Relaxed crystal structures

Ba3RuO7 (P4/mbm), relaxed in r2SCAN:
{"group": "P4/mbm", "cell": {"a": 7.775, "c": 5.684}, "sites": [["Ba", "2a", 0, 0, 0], ["Ba", "4h", 0.1816, 0.6816, 0.5], ["Ru", "2d", 0, 0.5, 0], ["O", "2b", 0, 0, 0.5], ["O", "4g", 0.1685, 0.6685, 0], ["O", "8k", 0.3821, 0.8821, 0.233]]}

Sr3OsO7 (P4/mbm), relaxed in r2SCAN:
{"group": "P4/mbm", "cell": {"a": 7.527, "c": 5.411}, "sites": [["Sr", "2a", 0, 0, 0], ["Sr", "4h", 0.1855, 0.6855, 0.5], ["Os", "2d", 0, 0.5, 0], ["O", "2b", 0, 0, 0.5], ["O", "4g", 0.1733, 0.6733, 0], ["O", "8k", 0.3799, 0.8799, 0.2443]]}

Ra3OsO7 (P4/mbm), relaxed in r2SCAN:
{"group": "P4/mbm", "cell": {"a": 7.988, "c": 5.85}, "sites": [["Ra", "2a", 0, 0, 0], ["Ra", "4h", 0.1851, 0.6851, 0.5], ["Os", "2d", 0, 0.5, 0], ["O", "2b", 0, 0, 0.5], ["O", "4g", 0.1637, 0.6637, 0], ["O", "8k", 0.3855, 0.8855, 0.226]]}

Ra3RuO7 (P4/mbm), relaxed in r2SCAN:
{"group": "P4/mbm", "cell": {"a": 7.93, "c": 5.832}, "sites": [["Ra", "2a", 0, 0, 0], ["Ra", "4h", 0.1815, 0.6815, 0.5], ["Ru", "2d", 0, 0.5, 0], ["O", "2b", 0, 0, 0.5], ["O", "4g", 0.1654, 0.6654, 0], ["O", "8k", 0.3841, 0.8841, 0.2279]]}

Ba3OsO7 (P4/mbm), relaxed in r2SCAN:
{"group": "P4/mbm", "cell": {"a": 7.83, "c": 5.696}, "sites": [["Ba", "2a", 0, 0, 0], ["Ba", "4h", 0.1849, 0.6849, 0.5], ["Os", "2d", 0, 0.5, 0], ["O", "2b", 0, 0, 0.5], ["O", "4g", 0.1669, 0.6669, 0], ["O", "8k", 0.3836, 0.8836, 0.2319]]}
